Relaxed structures from a DFT study of interstitial F at the coincidence interface of Si-terminated CoSi2(111) with bcc Ta(110)

They can include metastable forms and reference structures, such as a clean host or a free molecule. Learned potentials proposed many of the starting structures, and made any amorphous part.

A periodic cell (Co40FSi80Ta64), relaxed in r2SCAN with the first 46 atoms held:
185
Lattice="-7.5171 6.51 0 -11.2757 -6.51 0 -0.9638 0.3663 21.6601" pbc="T T T"
Co -14.222 -3.535 0.444
Co -8.584 -0.28 0.444
Si -12.315 -4.67 0.644
Si -6.677 -1.415 0.644
Si -8.768 -4.629 0.677
Si -3.13 -1.374 0.677
Si -12.531 1.862 0.696
Si -6.893 5.117 0.696
Si -10.67 -1.389 0.8
Si -14.338 -1.29 0.833
Si -5.032 1.866 0.8
Si -8.7 1.965 0.833
Ta -9.664 -2.753 18.799
Ta -4.026 0.502 18.799
Ta -12.078 1.443 18.819
Ta -6.44 4.698 18.819
Ta -12.563 -4.245 18.931
Ta -6.924 -0.99 18.931
Ta -17.401 0.978 18.903
Ta -14.606 2.638 18.903
Ta -11.763 4.233 18.903
Ta -8.968 5.893 18.903
Ta -15.198 -3.142 18.991
Ta -12.2 -1.425 18.959
Ta -14.822 -0.315 18.952
Ta -9.559 0.113 18.991
Ta -6.562 1.83 18.959
Ta -9.183 2.94 18.952
Si -11.538 -5.493 20.914
Si -13.61 -2.161 20.919
Si -5.9 -2.238 20.914
Si -7.972 1.094 20.919
Si -15.421 1.192 20.938
Si -9.783 4.447 20.938
Si -9.727 -1.806 21.067
Si -11.273 0.977 21.098
Si -4.089 1.449 21.067
Si -5.635 4.232 21.098
Co -11.519 -3.186 21.329
Co -5.881 0.069 21.329
Co -7.893 -3.146 21.434
Co -13.409 0.112 21.387
Co -2.255 0.109 21.434
Co -7.771 3.367 21.387
Co -17.198 -0.037 21.517
Co -11.56 3.218 21.517
Si -10.668 -3.517 2.189
Si -6.944 -3.527 2.165
Si -16.307 -0.29 2.22
Si -12.569 -0.253 2.227
Si -5.035 -0.252 2.173
Si -1.304 -0.261 2.167
Si -10.698 2.974 2.214
Si -6.93 2.998 2.233
Si -14.568 -3.475 2.571
Si -8.96 -0.227 2.566
Co -6.985 -1.293 2.845
Co -12.604 -4.559 2.888
Co -8.82 -4.617 2.943
Co -3.198 -1.342 2.933
Co -6.946 5.167 2.941
Co -12.601 1.904 2.966
Co -10.79 -1.381 3.086
Co -14.442 -1.304 3.118
Co -8.842 1.95 3.081
Co -5.128 1.873 3.062
Si -10.718 -5.694 3.709
Si -5.107 -2.419 3.682
Si -8.826 4.127 3.739
Si -8.824 -2.465 3.75
Si -14.466 0.846 3.823
Si -6.973 0.826 3.836
Si -3.193 0.802 3.784
Si -5.109 4.098 3.846
Si -12.608 -2.445 3.921
Si -10.767 0.846 3.872
Si -12.61 -4.652 5.246
Si -6.979 -1.342 5.194
Si -3.212 -1.335 5.234
Si -8.804 -4.672 5.254
Si -12.638 1.863 5.281
Si -8.842 1.877 5.347
Si -6.939 5.111 5.262
Si -14.468 -1.384 5.41
Si -10.752 -1.354 5.372
Si -5.101 1.874 5.353
Co -10.741 -5.764 5.992
Co -5.158 -2.455 5.957
Co -8.793 -2.442 6.024
Co -8.813 4.076 6.011
Co -7.001 0.775 6.121
Co -3.18 0.809 6.102
Co -14.465 0.792 6.162
Co -10.75 0.81 6.24
Co -5.083 4.046 6.155
Co -12.599 -2.532 6.268
Si -10.748 3.068 6.537
Si -10.622 -3.599 6.557
Si -5.083 -0.312 6.738
Si -7.002 -3.56 6.864
Si -16.39 -0.273 6.878
Si -8.842 -0.324 6.907
Si -1.342 -0.329 6.863
Si -6.97 2.944 6.865
Si -14.538 -3.588 6.97
Si -12.644 -0.325 6.977
Si -5.194 -2.619 8.248
Si -10.848 -5.816 8.28
Si -8.869 -2.495 8.292
Si -8.836 3.949 8.26
Si -7.02 0.69 8.364
Si -3.189 0.727 8.383
Si -14.515 0.815 8.435
Si -5.134 4.033 8.414
Si -12.884 -2.444 8.508
Si -10.749 0.464 8.477
Co -10.99 -3.57 8.69
Co -10.782 2.653 8.662
Co -5.052 -0.486 8.961
Co -16.459 -0.155 9.233
Co -6.989 2.879 9.261
Co -8.872 6.016 9.314
Co -7.106 -3.609 9.44
Co -12.642 -0.38 9.422
Co -8.853 -0.416 9.384
Co -14.633 -3.564 9.463
Si -10.762 4.622 9.615
Si -9.271 -4.454 9.691
Si -5.189 1.614 9.693
Si -8.978 1.886 9.671
Si -12.571 -4.67 9.836
Si -10.738 -1.694 9.758
Si -14.667 -1.259 9.848
Si -12.542 1.889 9.786
Si -6.868 5.055 9.838
Si -6.831 -1.334 9.894
F -3.58 0.124 11.022
Ta -10.657 2.395 11.719
Ta -11.01 -3.466 11.797
Ta -8.383 -1.859 11.818
Ta -18.829 0.206 11.793
Ta -13.465 0.604 11.838
Ta -8.057 0.985 11.837
Ta -13.271 3.527 11.818
Ta -7.852 3.836 11.842
Ta -13.582 -2.201 11.901
Ta -16.268 -1.013 11.911
Ta -10.885 -0.467 11.901
Ta -5.459 -0.114 11.943
Ta -5.293 2.752 11.929
Ta -15.979 1.78 11.989
Ta -2.585 1.58 12.062
Ta -10.276 5.071 12.095
Ta -9.687 -2.637 14.203
Ta -12.254 -1.385 14.246
Ta -6.916 -1.006 14.223
Ta -9.462 0.222 14.225
Ta -17.433 0.992 14.23
Ta -12.031 1.445 14.197
Ta -6.672 1.831 14.234
Ta -14.613 2.661 14.235
Ta -9.243 3.066 14.218
Ta -11.844 4.282 14.24
Ta -12.449 -4.225 14.283
Ta -15.068 -3.038 14.268
Ta -14.842 -0.21 14.262
Ta -4.069 0.635 14.323
Ta -6.406 4.661 14.252
Ta -8.941 5.933 14.277
Ta -11.105 -3.467 16.539
Ta -8.27 -1.845 16.546
Ta -16.018 1.81 16.544
Ta -10.629 2.234 16.55
Ta -13.206 3.446 16.541
Ta -7.821 3.832 16.549
Ta -13.683 -2.24 16.607
Ta -16.251 -1.036 16.569
Ta -10.861 -0.615 16.556
Ta -5.502 -0.227 16.555
Ta -18.827 0.188 16.554
Ta -13.449 0.589 16.551
Ta -8.062 1.005 16.577
Ta -2.621 1.425 16.584
Ta -5.235 2.626 16.578
Ta -10.389 5.073 16.556
